Relaxed structures: C2/m NbTe2(20-1) on P63/mmc Ru(10-11)

3 cells of NbTe2(20-1) on 8 of Ru(10-11), with [010] along [1-210]; the film is strained by −0.1% and −2.2% in the plane and +1.3% along its normal. The learned potential PET-MAD placed the film on the substrate, for up to three pairs of terminations. DFT then relaxed up to 6 Å on each side of the interface, with the rest of the substrate held and the rest of the film rigid, and the same atoms of each slab alone.

The interface (18 Nb, 96 Ru and 36 Te atoms), relaxed in r2SCAN+rVV10:
150
Lattice="10.7966 0 0 -5.3983 9.7305 0 0 0 38.4" pbc="T T F"
Ru -0.001 4.692 7.58
Ru 2.698 4.692 7.58
Ru 5.397 4.692 7.58
Ru 8.096 4.692 7.58
Ru -4.05 9.557 7.58
Ru -1.351 9.557 7.58
Ru 1.348 9.557 7.58
Ru 4.048 9.557 7.58
Ru -1.35 2.472 7.864
Ru 1.349 2.472 7.864
Ru 4.049 2.472 7.864
Ru 6.748 2.472 7.864
Ru -2.699 7.337 7.864
Ru 0 7.337 7.864
Ru 2.699 7.337 7.864
Ru 5.398 7.337 7.864
Ru -0.002 0.918 9.536
Ru 2.697 0.918 9.536
Ru 5.396 0.918 9.536
Ru 8.095 0.918 9.536
Ru -1.352 5.783 9.536
Ru 1.348 5.783 9.536
Ru 4.047 5.783 9.536
Ru 6.746 5.783 9.536
Ru 0 3.544 9.841
Ru 2.699 3.544 9.841
Ru 5.398 3.544 9.841
Ru 8.097 3.544 9.841
Ru -4.049 8.409 9.841
Ru -1.35 8.409 9.841
Ru 1.349 8.409 9.841
Ru 4.048 8.409 9.841
Ru 1.349 2.057 11.59
Ru 4.048 2.057 11.59
Ru 6.747 2.057 11.59
Ru 9.446 2.057 11.59
Ru -2.7 6.922 11.59
Ru -0.001 6.922 11.59
Ru 2.698 6.922 11.59
Ru 5.398 6.922 11.59
Ru -1.35 4.677 11.927
Ru 1.349 4.677 11.927
Ru 4.048 4.677 11.927
Ru 6.747 4.677 11.927
Ru -2.7 9.542 11.927
Ru -0.001 9.542 11.927
Ru 2.699 9.542 11.927
Ru 5.398 9.542 11.927
Ru -0.001 3.186 13.62
Ru 2.696 3.182 13.619
Ru 5.396 3.184 13.621
Ru 8.097 3.185 13.62
Ru -4.052 8.053 13.609
Ru -1.348 8.053 13.608
Ru 1.351 8.056 13.628
Ru 4.045 8.055 13.63
Ru 6.759 0.945 13.964
Ru 9.444 0.943 13.963
Ru 1.342 0.95 13.958
Ru 4.062 0.952 13.957
Ru -2.696 5.813 13.952
Ru 0.007 5.812 13.963
Ru 2.701 5.81 13.964
Ru 5.394 5.814 13.962
Ru -2.701 9.208 15.637
Ru -1.367 4.347 15.684
Ru 6.758 4.347 15.683
Ru 1.342 4.354 15.689
Ru 4.048 4.356 15.69
Ru 0.006 9.204 15.676
Ru 2.697 9.191 15.741
Ru 5.391 9.205 15.682
Ru 0.001 2.098 16.044
Ru 2.705 2.1 16.048
Ru 5.402 2.097 16.043
Ru -1.356 6.96 16.009
Ru 1.346 6.97 16.02
Ru 4.054 6.973 16.023
Ru 6.762 6.963 16.007
Ru 8.103 2.086 16.05
Ru 4.041 0.567 17.647
Ru -0.009 5.41 17.643
Ru 5.405 5.41 17.64
Ru 1.362 0.568 17.65
Ru 6.758 0.559 17.698
Ru 9.442 0.559 17.702
Ru -2.704 5.428 17.693
Ru 2.7 5.388 17.659
Ru -2.69 8.045 17.908
Ru -1.352 3.194 17.992
Ru 1.359 3.168 18.002
Ru 4.055 3.169 18.006
Ru 6.764 3.193 17.989
Ru -0.041 8.06 17.99
Ru 5.454 8.057 17.997
Ru 2.703 7.948 18.192
Te 0.95 6.483 19.888
Te 4.432 6.486 19.887
Te 8.088 0.106 20.036
Te 0.844 0.031 20.14
Te 4.537 0.025 20.134
Te -2.706 6.644 20.208
Te 2.697 3.176 20.438
Te -0.936 3.27 20.61
Te 6.327 3.264 20.601
Nb 6.363 0.735 22.05
Nb -0.572 7.605 22.008
Nb 5.969 7.598 22.013
Nb 2.713 0.702 22.066
Nb 9.813 0.74 22.051
Nb 0.98 4.884 22.066
Nb 4.413 4.882 22.066
Nb 2.692 7.656 22.058
Nb 8.075 4.898 22.206
Te 0.901 2.32 23.501
Te 4.481 2.321 23.51
Te 8.081 2.349 23.593
Te -2.699 8.495 23.832
Te -0.824 5.594 24.035
Te 6.207 5.6 24.047
Te 4.459 8.681 24.049
Te 2.697 5.606 24.053
Te 0.936 8.678 24.052
Te 0.893 0.096 26.927
Te 4.492 0.096 26.927
Te 8.091 0.096 26.927
Te -0.908 3.159 26.877
Te 2.691 3.159 26.877
Te 6.29 3.159 26.877
Te -2.705 6.453 27.42
Te 0.894 6.453 27.42
Te 4.493 6.453 27.42
Nb 0.892 3.855 28.804
Nb 4.491 3.855 28.804
Nb 8.09 3.855 28.804
Nb 2.691 1.083 28.866
Nb 6.29 1.083 28.866
Nb 9.889 1.083 28.866
Nb -0.907 8.044 28.915
Nb 2.692 8.044 28.915
Nb 6.291 8.044 28.915
Te -0.906 5.443 30.342
Te 2.693 5.443 30.342
Te 6.292 5.443 30.342
Te 0.895 2.099 30.812
Te 4.494 2.099 30.812
Te 8.093 2.099 30.812
Te -2.704 8.731 30.855
Te 0.894 8.731 30.855
Te 4.493 8.731 30.855

The strained slab of C2/m NbTe2(20-1) alone (18 Nb and 36 Te atoms), relaxed in r2SCAN+rVV10:
54
Lattice="10.7966 0 0 -5.3983 9.7305 0 0 0 24" pbc="T T F"
Te -4.563 9.608 6.608
Te -0.964 9.608 6.608
Te 2.635 9.608 6.608
Te -2.756 6.502 6.671
Te 0.843 6.502 6.671
Te 4.442 6.502 6.671
Te -0.951 3.175 7.174
Te 2.648 3.175 7.174
Te 6.247 3.175 7.174
Nb 2.637 0.595 8.57
Nb 6.236 0.595 8.57
Nb 9.834 0.595 8.57
Nb -0.964 7.557 8.632
Nb 2.635 7.557 8.632
Nb 6.234 7.557 8.632
Nb 0.841 4.771 8.718
Nb 4.44 4.771 8.718
Nb 8.039 4.771 8.718
Te 0.837 2.188 10.072
Te 4.435 2.188 10.072
Te 8.034 2.188 10.072
Te -0.954 5.505 10.641
Te 2.645 5.505 10.641
Te 6.244 5.505 10.641
Te -2.755 8.547 10.564
Te 0.844 8.547 10.564
Te 4.443 8.547 10.564
Te 0.844 0.096 13.429
Te 4.443 0.096 13.429
Te 8.042 0.096 13.429
Te -0.957 3.159 13.38
Te 2.642 3.159 13.38
Te 6.241 3.159 13.38
Te -2.754 6.453 13.922
Te 0.845 6.453 13.922
Te 4.444 6.453 13.922
Nb 0.843 3.854 15.307
Nb 4.442 3.854 15.307
Nb 8.041 3.854 15.307
Nb 2.642 1.083 15.369
Nb 6.241 1.083 15.369
Nb 9.84 1.083 15.369
Nb -0.956 8.043 15.418
Nb 2.643 8.043 15.418
Nb 6.242 8.043 15.418
Te -0.955 5.443 16.845
Te 2.644 5.443 16.845
Te 6.243 5.443 16.845
Te 0.846 2.098 17.315
Te 4.445 2.098 17.315
Te 8.044 2.098 17.315
Te -2.753 8.73 17.358
Te 0.845 8.73 17.358
Te 4.444 8.73 17.358
